Relaxed structures from a DFT study of interstitial H near the interface of SiO2 on the polar faces of GaN

They can include metastable forms and reference structures, such as a clean host or a free molecule. Learned potentials proposed many of the starting structures, and made any amorphous part.

A periodic cell (Ga79H7N75O73Si33, charge +1), relaxed in r2SCAN:
267
Lattice="11.4786 0 0 -0.4415 11.4701 0 0.483 -0.349 25.1699" pbc="T T T"
N 2.31 8.854 0.427
N 8.465 7.203 0.508
N 4.601 11.116 0.592
N 9.391 4.185 0.704
N 3.226 5.739 0.703
N 0.131 6.487 0.691
N 5.413 8.019 0.667
N 1.897 0.467 0.838
N 1.026 3.467 0.83
N 6.256 4.887 0.75
N 10.719 9.571 0.808
N 7.73 10.366 0.833
N 10.33 1.184 0.888
N 7.2 1.923 0.873
N 4.112 2.725 0.953
Ga 8.022 5.434 1.248
Ga 1.889 7.07 1.248
Ga 10.272 7.743 1.215
Ga 4.077 9.354 1.203
Ga 3.725 0.884 1.337
Ga 11.148 4.744 1.321
Ga 4.996 6.215 1.344
Ga 7.196 8.564 1.29
Ga 1.038 10.096 1.303
Ga 6.761 0.114 1.371
Ga 8.983 2.415 1.396
Ga 2.772 4.002 1.426
Ga 0.574 1.706 1.487
Ga 5.882 3.177 1.495
Ga 9.464 10.89 1.481
N 1.904 7.05 3.24
N 10.278 7.786 3.212
N 4.097 9.32 3.213
N 6.754 0.124 3.337
N 3.684 0.891 3.325
N 11.182 4.726 3.286
N 8.071 5.495 3.296
N 4.978 6.269 3.292
N 7.181 8.554 3.251
N 1.031 10.075 3.272
N 0.59 1.679 3.412
N 8.955 2.41 3.357
N 5.868 3.177 3.415
N 2.78 3.98 3.363
N 9.424 10.84 3.409
Ga 8.53 7.325 3.845
Ga 9.436 4.189 3.863
Ga 6.266 4.982 3.903
Ga 3.213 5.775 3.944
Ga 0.131 6.526 3.886
Ga 5.415 8.056 3.913
Ga 2.354 8.819 3.923
Ga 10.758 9.547 3.938
Ga 1.919 0.378 3.958
Ga 10.3 1.159 4.014
Ga 7.194 1.897 3.999
Ga 4.085 2.673 3.998
Ga 1.02 3.47 3.988
Ga 7.638 10.326 3.962
Ga 4.547 11.08 3.954
N 9.429 4.197 5.849
N 8.528 7.321 5.845
N 1.901 0.381 5.916
N 7.177 1.917 5.941
N 1.01 3.459 5.924
N 6.302 4.997 5.897
N 3.242 5.76 5.897
N 0.131 6.519 5.868
N 5.434 8.042 5.895
N 2.356 8.825 5.89
N 10.755 9.554 5.897
N 7.638 10.32 5.924
N 4.55 11.087 5.922
N 10.291 1.157 5.965
N 4.091 2.695 5.954
Ga 8.112 5.502 5.991
Ga 8.941 2.429 6.537
Ga 11.177 4.732 6.531
Ga 1.914 7.038 6.505
Ga 10.293 7.794 6.542
Ga 9.42 10.813 6.548
Ga 6.756 0.125 6.572
Ga 3.656 0.89 6.559
Ga 0.6 1.668 6.567
Ga 5.866 3.208 6.574
Ga 2.76 3.99 6.563
Ga 4.987 6.276 6.587
Ga 7.183 8.552 6.576
Ga 4.115 9.309 6.575
Ga 1.023 10.081 6.576
H 7.635 5.594 7.87
N 1.918 7.04 8.434
N 6.761 0.138 8.53
N 3.64 0.891 8.511
N 0.602 1.664 8.524
N 8.912 2.453 8.463
N 5.837 3.232 8.523
N 2.712 4.004 8.505
N 11.125 4.712 8.472
N 10.248 7.791 8.496
N 7.195 8.548 8.542
N 4.129 9.304 8.55
N 9.431 10.804 8.498
N 4.99 6.257 8.556
N 1.014 10.085 8.554
N 7.975 5.513 8.823
Ga 10.266 1.165 9.025
Ga 0.15 6.518 9.016
Ga 4.036 2.712 9.082
Ga 4.542 11.122 9.139
Ga 1.902 0.391 9.237
Ga 7.155 1.944 9.154
Ga 0.97 3.452 9.199
Ga 9.386 4.187 9.16
Ga 3.196 5.77 9.192
Ga 5.455 8.02 9.231
Ga 2.334 8.791 9.151
Ga 10.748 9.542 9.222
Ga 7.67 10.344 9.18
Ga 8.519 7.343 9.282
Ga 6.153 4.944 9.394
N 10.222 1.182 10.899
N 0.214 6.518 10.878
N 3.984 2.752 10.966
N 7.118 1.955 11.099
N 9.35 4.205 11.089
N 3.22 5.763 11.115
N 2.369 8.795 11.097
N 7.735 10.36 11.126
N 4.531 11.145 11.121
N 0.892 3.426 11.22
N 8.51 7.277 11.233
N 5.48 8.043 11.249
N 1.92 0.403 11.288
N 10.787 9.483 11.26
N 6.186 4.939 11.352
Ga 4.121 9.336 11.505
Ga 11.102 4.841 11.63
Ga 6.796 0.154 11.719
Ga 0.423 1.566 11.726
Ga 8.915 2.411 11.69
Ga 10.356 7.592 11.72
Ga 9.532 10.906 11.695
Ga 3.737 1.037 11.756
Ga 5.706 3.093 11.796
Ga 2.712 3.993 11.809
Ga 8.009 5.446 11.812
Ga 1.886 6.998 11.799
Ga 7.26 8.622 11.927
Ga 1.093 10.033 11.929
Ga 4.887 6.272 12.017
O 10.632 6.047 13.076
O 10.964 0.339 13.192
O 4.875 2.031 13.232
H 2.731 3.941 13.334
H 1.674 6.94 13.308
O 8.938 1.993 13.45
O 6.651 -0.162 13.458
O 8.19 5.294 13.592
O 7.403 8.938 13.712
O 1.477 9.78 13.669
O 4.791 6.398 13.829
Si 9.828 0.933 14.274
Si 9.612 5.579 14.274
Si 7.077 10.362 14.429
Si 4.96 2.429 14.839
O 8.509 11.119 14.756
O 6.058 3.644 14.877
O 3.138 8.086 14.941
O 10.155 4.247 14.976
Si 2.385 9.516 14.962
O 3.561 10.65 14.957
Si 3.916 6.686 15.161
O 3.509 2.917 15.345
O 2.81 5.489 15.346
O 9.628 6.834 15.293
O 10.588 1.68 15.484
O 0.986 3.498 15.706
O 6.107 10.249 15.733
O 5.442 1.206 15.764
Si 10.899 3.204 15.959
Si 2.495 4.024 15.957
O 7.366 5.857 16.04
Si 4.739 11.087 15.993
Si 6.776 4.327 16.171
O 1.532 9.622 16.314
Si 8.518 6.955 16.453
O 4.774 6.801 16.569
O 7.906 3.309 16.709
O 8.187 8.533 16.666
O 10.495 9.889 16.859
O 5.618 4.452 17.303
O 10.35 3.355 17.491
O 2.639 4.102 17.54
Si 0.487 9.616 17.519
Si 9.02 9.662 17.499
O 4.218 10.811 17.495
O 8.102 10.982 17.688
Si 5.266 5.939 17.877
O 9.115 6.477 17.879
Si 8.815 3.209 18.059
O 0.529 8.181 18.294
O 0.892 10.81 18.556
O 6.601 6.435 18.7
O 8.567 1.826 18.835
Si 2.744 4.869 18.94
O 4.065 5.816 18.944
Si 4.867 -0.164 19.024
Si 8 0.324 18.999
O 9.382 9.209 19.02
O 6.409 0.289 19.146
O 8.351 4.368 19.103
Si 8.134 5.976 19.072
O 1.453 5.811 19.197
O 3.974 1.17 19.282
Si 0.992 7.312 19.585
O 2.883 3.668 19.991
O 4.023 10.06 20.007
Si 1.185 -0.131 20.088
O 2.271 8.051 20.241
O 1.638 1.407 20.317
Si 3.117 2.107 20.301
O 8.137 11.084 20.346
Si 9.424 10.114 20.373
O 8.599 6.626 20.468
O 10.686 11.111 20.52
O 11.235 7.155 20.645
Si 2.871 9.383 20.936
O 1.678 10.466 21.072
Si 9.774 7.374 21.294
O 9.464 8.955 21.488
O 3.971 2.199 21.671
O 5.369 0.039 22.311
O 3.261 8.939 22.462
Si 4.85 1.473 22.792
O 9.683 6.752 22.821
O 5.749 8.952 23.381
O 4.934 4.462 23.504
O 11.08 4.574 23.541
O 2.338 5.031 23.541
O 1.133 7.646 23.491
O 6.066 2.231 23.57
O 9.78 2.217 23.628
O 8.38 4.421 23.642
O 6.983 6.55 23.643
O 1.138 1.191 23.717
O 7.8 -0.254 23.789
O 4.283 6.905 23.783
O 8.325 8.622 23.844
Si 2.299 8.701 23.762
O 9.926 10.64 23.809
Ga 5.613 10.691 23.752
O 3.72 1.017 23.941
Ga 6.618 3.998 23.949
Ga 0.776 5.896 23.892
Si 8.539 7.035 23.927
O 1.641 10.194 23.872
Si 9.805 3.76 24.04
Ga 10.875 0.881 24.075
Si 3.784 5.377 24.071
Si 5.744 7.553 24.061
Si 2.326 0.274 24.243
Si 8.458 10.164 24.227
H 7.646 1.535 25.017
H 1.528 3.056 24.976
H 11.149 9.355 24.962
H 4.665 2.398 25.107

A periodic cell (Ga79H7N75O73Si33, charge +1), relaxed in r2SCAN:
267
Lattice="11.4786 0 0 -0.4415 11.4701 0 0.483 -0.349 25.1699" pbc="T T T"
N 2.317 8.854 0.431
N 8.471 7.209 0.504
N 4.606 11.12 0.601
N 9.396 4.188 0.694
N 6.262 4.889 0.743
N 3.237 5.74 0.713
N 0.135 6.488 0.703
N 5.421 8.017 0.68
N 1.903 0.47 0.843
N 1.029 3.473 0.838
N 10.723 9.574 0.813
N 7.733 10.366 0.839
N 10.329 1.193 0.894
N 7.206 1.933 0.889
N 4.124 2.73 0.965
Ga 10.271 7.744 1.227
Ga 4.085 9.354 1.207
Ga 3.732 0.89 1.341
Ga 11.142 4.746 1.336
Ga 8.028 5.439 1.251
Ga 1.895 7.069 1.252
Ga 7.207 8.56 1.305
Ga 1.043 10.097 1.302
Ga 6.769 0.121 1.376
Ga 8.988 2.432 1.415
Ga 2.778 4.003 1.43
Ga 5.011 6.21 1.363
Ga 0.576 1.71 1.486
Ga 5.893 3.194 1.518
Ga 9.467 10.896 1.481
N 1.915 7.051 3.245
N 10.275 7.787 3.221
N 4.105 9.322 3.218
N 6.761 0.13 3.344
N 3.692 0.898 3.331
N 11.172 4.728 3.299
N 8.078 5.503 3.252
N 5.001 6.26 3.313
N 7.194 8.549 3.264
N 1.037 10.077 3.271
N 0.594 1.683 3.412
N 8.96 2.433 3.373
N 5.881 3.2 3.439
N 2.784 3.983 3.369
N 9.429 10.85 3.409
Ga 9.405 4.232 3.914
Ga 3.23 5.775 3.942
Ga 0.134 6.528 3.88
Ga 8.528 7.287 3.886
Ga 5.425 8.053 3.912
Ga 2.361 8.822 3.917
Ga 10.759 9.549 3.926
Ga 1.923 0.383 3.95
Ga 10.3 1.173 4.009
Ga 7.2 1.907 4.002
Ga 4.097 2.684 3.997
Ga 1.016 3.477 3.982
Ga 6.331 5.003 3.964
Ga 7.645 10.324 3.957
Ga 4.555 11.083 3.95
N 8.536 7.319 5.849
N 1.906 0.385 5.911
N 1.019 3.458 5.921
N 9.419 4.223 5.867
N 6.348 5.011 5.938
N 3.25 5.76 5.904
N 0.141 6.523 5.864
N 5.437 8.039 5.902
N 2.363 8.83 5.889
N 10.765 9.57 5.886
N 7.641 10.33 5.923
N 4.556 11.085 5.925
N 10.294 1.164 5.964
N 7.177 1.924 5.952
N 4.098 2.696 5.961
Ga 8.146 5.534 6.429
Ga 3.661 0.887 6.54
Ga 8.948 2.45 6.52
Ga 11.177 4.729 6.51
Ga 1.918 7.041 6.485
Ga 10.297 7.808 6.51
Ga 9.424 10.82 6.531
Ga 6.761 0.132 6.564
Ga 0.603 1.671 6.554
Ga 5.873 3.23 6.555
Ga 2.764 3.989 6.552
Ga 5.008 6.261 6.567
Ga 7.198 8.552 6.551
Ga 4.123 9.305 6.567
Ga 1.029 10.085 6.561
N 8.257 5.591 8.407
N 1.913 7.054 8.421
N 6.758 0.14 8.53
N 3.631 0.863 8.501
N 0.602 1.662 8.519
N 8.906 2.45 8.457
N 5.813 3.211 8.531
N 2.717 3.998 8.507
N 11.155 4.709 8.463
H 7.261 5.418 8.478
N 10.285 7.821 8.472
N 7.19 8.55 8.529
N 1.02 10.087 8.546
N 9.431 10.805 8.489
N 4.979 6.25 8.568
N 4.134 9.292 8.552
Ga 10.262 1.164 9.009
Ga 0.147 6.522 8.992
Ga 3.991 2.656 9.073
Ga 9.41 4.184 9.117
Ga 2.334 8.797 9.143
Ga 4.546 11.11 9.129
Ga 1.89 0.382 9.228
Ga 7.16 1.94 9.156
Ga 0.969 3.446 9.19
Ga 3.134 5.784 9.18
Ga 8.553 7.355 9.191
Ga 5.465 8.019 9.233
Ga 10.756 9.554 9.204
Ga 7.671 10.343 9.162
Ga 5.759 4.816 9.528
N 10.218 1.178 10.887
N 0.212 6.514 10.858
N 3.986 2.745 10.965
N 9.333 4.201 11.047
N 7.111 1.946 11.103
N 3.219 5.755 11.107
N 2.362 8.788 11.094
N 7.733 10.352 11.111
N 4.524 11.14 11.114
N 0.885 3.422 11.22
N 8.494 7.259 11.156
N 1.911 0.397 11.283
N 5.472 8.036 11.253
N 10.778 9.478 11.25
N 6.153 4.919 11.378
Ga 4.113 9.335 11.501
Ga 11.09 4.839 11.605
Ga 6.795 0.136 11.706
Ga 3.722 1.02 11.75
Ga 0.414 1.561 11.722
Ga 8.913 2.407 11.671
Ga 10.339 7.586 11.679
Ga 9.527 10.902 11.682
Ga 5.703 3.044 11.847
Ga 2.702 3.985 11.809
Ga 8.006 5.444 11.757
Ga 1.872 6.995 11.791
Ga 7.264 8.611 11.898
Ga 1.081 10.025 11.925
Ga 4.863 6.295 12.049
O 10.601 6.045 13.043
O 10.958 0.337 13.182
O 4.846 2.007 13.246
H 2.75 3.946 13.332
H 1.673 6.913 13.3
O 6.641 -0.176 13.445
O 8.93 1.991 13.432
O 8.16 5.297 13.542
O 7.408 8.928 13.685
O 1.468 9.775 13.663
O 4.786 6.397 13.85
Si 9.579 5.576 14.241
Si 9.818 0.93 14.259
Si 7.072 10.348 14.412
O 8.499 11.114 14.737
Si 4.935 2.413 14.854
O 6.032 3.631 14.87
O 10.124 4.242 14.941
O 3.116 8.077 14.94
Si 2.371 9.512 14.96
O 3.553 10.639 14.953
Si 3.898 6.684 15.177
O 2.802 5.48 15.348
O 9.598 6.826 15.265
O 3.484 2.902 15.355
O 10.572 1.682 15.47
O 0.962 3.511 15.686
O 6.1 10.231 15.715
O 5.431 1.191 15.769
Si 10.875 3.211 15.936
Si 2.472 4.017 15.96
O 7.344 5.849 16.014
Si 4.734 11.068 15.99
Si 6.753 4.323 16.161
O 1.516 9.621 16.309
Si 8.497 6.947 16.435
O 4.755 6.806 16.581
O 7.882 3.305 16.697
O 8.174 8.526 16.652
O 10.482 9.881 16.853
O 5.594 4.45 17.291
O 10.327 3.365 17.466
O 2.607 4.093 17.542
Si 0.473 9.611 17.518
Si 9.005 9.654 17.491
O 4.216 10.79 17.492
O 8.085 10.972 17.674
Si 5.249 5.932 17.882
O 9.096 6.463 17.857
Si 8.798 3.207 18.044
O 0.519 8.174 18.288
O 0.881 10.805 18.551
O 6.588 6.427 18.694
O 8.56 1.819 18.814
Si 2.724 4.857 18.945
O 4.048 5.8 18.946
Si 4.857 -0.172 19.021
Si 7.988 0.32 18.986
O 9.365 9.202 19.011
O 6.397 0.29 19.135
O 8.335 4.361 19.092
Si 8.124 5.97 19.063
O 1.437 5.803 19.198
O 3.961 1.16 19.27
Si 0.983 7.308 19.583
O 2.869 3.654 19.99
O 4.015 10.055 20.006
Si 1.174 -0.142 20.087
O 2.269 8.043 20.228
O 1.632 1.393 20.32
Si 3.11 2.094 20.301
O 8.125 11.082 20.332
Si 9.409 10.109 20.365
O 8.596 6.622 20.453
O 10.673 11.103 20.509
O 11.225 7.159 20.641
Si 2.864 9.372 20.935
O 1.664 10.448 21.067
Si 9.764 7.372 21.29
O 9.448 8.952 21.479
O 3.973 2.187 21.664
O 5.366 0.035 22.32
O 3.258 8.925 22.455
Si 4.851 1.473 22.796
O 9.672 6.753 22.813
O 5.741 8.957 23.4
O 4.937 4.464 23.502
O 11.079 4.586 23.532
O 1.136 7.646 23.499
O 6.068 2.233 23.567
O 9.79 2.223 23.614
O 8.381 4.417 23.631
O 2.343 5.032 23.556
O 6.984 6.556 23.647
O 1.14 1.187 23.723
O 7.803 -0.248 23.797
O 4.287 6.906 23.794
O 8.326 8.63 23.838
Si 2.307 8.697 23.766
O 9.929 10.645 23.817
Ga 5.616 10.697 23.765
O 3.722 1.029 23.947
Ga 0.78 5.896 23.906
Si 8.54 7.044 23.93
O 1.66 10.196 23.873
Si 9.809 3.764 24.035
Ga 6.621 4 23.954
Ga 10.874 0.888 24.083
Si 3.792 5.377 24.081
Si 5.747 7.555 24.075
Si 2.332 0.277 24.249
Si 8.46 10.168 24.234
H 7.652 1.551 25.032
H 1.529 3.068 24.984
H 11.151 9.352 24.966
H 4.686 2.406 25.118

A periodic cell (Ga79H7N75O73Si33, charge +1), relaxed in r2SCAN:
267
Lattice="11.4786 0 0 -0.4415 11.4701 0 0.483 -0.349 25.1699" pbc="T T T"
N 2.291 8.86 0.418
N 8.457 7.208 0.497
N 4.591 11.126 0.589
N 9.38 4.183 0.689
N 3.215 5.743 0.726
N 0.102 6.486 0.697
N 5.405 8.011 0.694
N 1.881 0.467 0.836
N 0.994 3.469 0.828
N 6.243 4.888 0.758
N 10.701 9.569 0.82
N 7.718 10.364 0.831
N 10.307 1.192 0.896
N 7.198 1.924 0.882
N 4.102 2.722 0.941
Ga 8.021 5.438 1.236
Ga 1.858 7.08 1.228
Ga 10.246 7.742 1.243
Ga 4.057 9.364 1.179
Ga 3.709 0.885 1.333
Ga 11.117 4.746 1.347
Ga 7.206 8.559 1.293
Ga 1.018 10.099 1.305
Ga 6.753 0.115 1.374
Ga 8.974 2.434 1.427
Ga 2.748 3.984 1.395
Ga 4.99 6.206 1.371
Ga 0.555 1.705 1.488
Ga 5.872 3.171 1.491
Ga 9.448 10.896 1.485
N 8.078 5.502 3.233
N 1.863 7.07 3.216
N 10.238 7.784 3.239
N 4.066 9.344 3.188
N 6.745 0.118 3.34
N 3.667 0.897 3.322
N 2.746 3.956 3.333
N 11.144 4.728 3.312
N 7.202 8.549 3.251
N 1.011 10.078 3.273
N 0.572 1.677 3.412
N 8.944 2.441 3.384
N 5.859 3.168 3.41
N 4.973 6.261 3.373
N 9.412 10.851 3.412
Ga 3.12 5.754 3.846
Ga 5.42 8.13 3.824
Ga 6.365 4.944 3.892
Ga 0.096 6.531 3.898
Ga 8.501 7.267 3.93
Ga 2.334 8.827 3.918
Ga 10.735 9.547 3.943
Ga 1.902 0.381 3.96
Ga 10.281 1.172 4.021
Ga 7.189 1.891 4.007
Ga 4.073 2.679 3.99
Ga 0.983 3.467 3.99
Ga 9.381 4.238 3.959
Ga 7.636 10.325 3.968
Ga 4.532 11.096 3.954
N 3.16 5.747 5.825
N 5.426 8.094 5.835
N 1.891 0.381 5.918
N 7.164 1.918 5.947
N 4.073 2.698 5.947
N 0.99 3.461 5.924
N 9.36 4.248 5.914
N 6.316 4.983 5.88
Ga 4.952 6.276 5.889
N 0.116 6.524 5.875
N 8.491 7.275 5.9
N 2.348 8.826 5.886
N 10.742 9.556 5.899
N 7.628 10.32 5.928
N 4.538 11.089 5.923
N 10.278 1.163 5.969
Ga 8.933 2.451 6.543
Ga 11.141 4.731 6.533
Ga 1.888 7.049 6.507
Ga 10.262 7.793 6.541
Ga 9.411 10.819 6.549
Ga 6.749 0.127 6.575
Ga 3.645 0.893 6.561
Ga 0.587 1.669 6.568
Ga 5.847 3.21 6.569
Ga 2.74 3.98 6.561
Ga 8.052 5.513 6.603
Ga 7.189 8.548 6.58
Ga 4.098 9.317 6.58
Ga 1.009 10.082 6.579
H 5.215 6.27 7.834
N 1.941 7.036 8.434
N 6.763 0.129 8.532
N 3.645 0.901 8.513
N 0.609 1.663 8.524
N 8.92 2.449 8.471
N 5.848 3.231 8.516
N 2.724 4.01 8.501
N 11.144 4.71 8.476
N 10.258 7.791 8.495
N 7.192 8.549 8.546
N 9.438 10.804 8.498
N 8.024 5.499 8.568
N 4.136 9.305 8.552
N 1.022 10.082 8.557
N 5.018 6.269 8.828
Ga 10.271 1.168 9.024
Ga 0.158 6.517 9.008
Ga 7.168 1.934 9.147
Ga 4.053 2.724 9.089
Ga 9.381 4.212 9.141
Ga 4.542 11.129 9.145
Ga 1.908 0.392 9.239
Ga 0.974 3.45 9.198
Ga 3.17 5.753 9.237
Ga 8.512 7.275 9.22
Ga 2.343 8.79 9.162
Ga 10.75 9.537 9.219
Ga 7.683 10.34 9.181
Ga 5.481 8.096 9.313
Ga 6.323 4.919 9.361
N 10.235 1.179 10.899
N 0.232 6.519 10.871
N 3.996 2.761 10.971
N 7.129 1.948 11.094
N 9.36 4.203 11.079
N 2.38 8.794 11.107
N 7.746 10.358 11.126
N 4.535 11.15 11.126
N 0.903 3.425 11.217
N 3.22 5.758 11.15
N 8.509 7.262 11.194
N 1.93 0.405 11.289
N 6.232 4.932 11.332
N 5.485 8.07 11.301
N 10.794 9.482 11.259
Ga 11.111 4.84 11.616
Ga 4.118 9.354 11.559
Ga 6.806 0.151 11.719
Ga 0.432 1.566 11.726
Ga 8.927 2.411 11.679
Ga 10.355 7.589 11.689
Ga 9.542 10.905 11.695
Ga 3.747 1.046 11.759
Ga 5.727 3.097 11.785
Ga 2.715 3.984 11.83
Ga 8.037 5.444 11.82
Ga 1.887 7.002 11.821
Ga 7.288 8.619 11.931
Ga 1.097 10.034 11.93
Ga 4.917 6.26 12.006
O 10.637 6.051 13.06
O 10.975 0.338 13.192
O 4.897 2.033 13.231
H 1.654 6.956 13.326
O 8.947 1.993 13.442
H 2.715 3.894 13.351
O 6.213 11.272 13.452
O 8.208 5.297 13.601
O 7.454 8.929 13.716
O 1.505 9.79 13.667
O 4.821 6.371 13.821
Si 9.839 0.937 14.27
Si 9.635 5.583 14.272
Si 7.099 10.349 14.429
Si 4.987 2.427 14.838
O 8.518 11.127 14.757
O 6.084 3.643 14.876
O 3.178 8.084 14.909
O 10.19 4.251 14.966
Si 2.412 9.509 14.957
O 3.581 10.648 14.965
Si 3.942 6.676 15.146
O 2.828 5.487 15.329
O 9.657 6.833 15.296
O 3.539 2.915 15.356
O 10.599 1.683 15.48
O 1.013 3.485 15.704
O 6.127 10.235 15.734
O 5.473 1.2 15.757
Si 10.923 3.205 15.954
Si 2.517 4.023 15.951
O 7.388 5.861 16.04
Si 4.765 11.082 15.994
Si 6.8 4.33 16.168
O 1.556 9.588 16.311
Si 8.542 6.958 16.451
O 4.791 6.797 16.558
O 7.931 3.314 16.704
O 8.21 8.536 16.66
O 10.517 9.891 16.858
O 5.64 4.453 17.301
O 10.373 3.36 17.485
O 2.655 4.121 17.533
Si 0.509 9.606 17.515
Si 9.04 9.665 17.495
O 4.244 10.811 17.497
O 8.124 10.985 17.685
Si 5.286 5.941 17.87
O 9.136 6.483 17.878
Si 8.839 3.214 18.055
O 0.536 8.176 18.297
O 0.924 10.803 18.545
O 6.619 6.44 18.694
O 8.588 1.83 18.831
Si 2.765 4.879 18.936
O 4.085 5.826 18.939
Si 4.89 -0.166 19.028
Si 8.023 0.328 18.996
O 9.396 9.207 19.016
O 6.431 0.29 19.149
O 8.373 4.372 19.099
Si 8.151 5.98 19.068
O 1.474 5.815 19.207
O 3.996 1.167 19.285
Si 1.003 7.313 19.591
O 2.911 3.672 19.979
O 4.045 10.056 20.009
Si 1.205 -0.125 20.071
O 2.276 8.064 20.244
O 1.646 1.418 20.287
Si 3.129 2.11 20.29
O 8.16 11.089 20.343
Si 9.444 10.115 20.367
O 8.609 6.631 20.466
O 10.709 11.108 20.503
O 11.245 7.149 20.65
Si 2.884 9.393 20.938
O 1.704 10.491 21.067
Si 9.784 7.376 21.294
O 9.485 8.96 21.485
O 3.961 2.199 21.673
O 5.364 0.039 22.309
O 3.254 8.945 22.469
Si 4.836 1.469 22.792
O 9.679 6.756 22.82
O 5.731 8.957 23.422
O 4.916 4.458 23.517
O 11.063 4.573 23.523
O 1.122 7.642 23.488
O 6.049 2.229 23.575
O 9.764 2.216 23.61
O 8.362 4.416 23.64
O 2.322 5.035 23.574
O 6.976 6.555 23.65
O 1.12 1.198 23.724
O 7.795 -0.246 23.787
O 4.278 6.903 23.797
O 8.314 8.631 23.827
Si 2.278 8.707 23.757
O 9.921 10.643 23.818
Ga 5.608 10.703 23.756
O 3.705 1.007 23.936
Ga 0.748 5.896 23.898
Si 8.534 7.046 23.923
O 1.612 10.196 23.866
Si 9.791 3.756 24.031
Ga 6.603 3.997 23.951
Ga 10.855 0.888 24.083
Si 3.774 5.379 24.088
Si 5.737 7.549 24.082
Si 2.306 0.274 24.24
Si 8.45 10.168 24.226
H 7.66 1.535 25.025
H 1.474 3.062 24.974
H 11.128 9.343 24.973
H 4.669 2.389 25.096
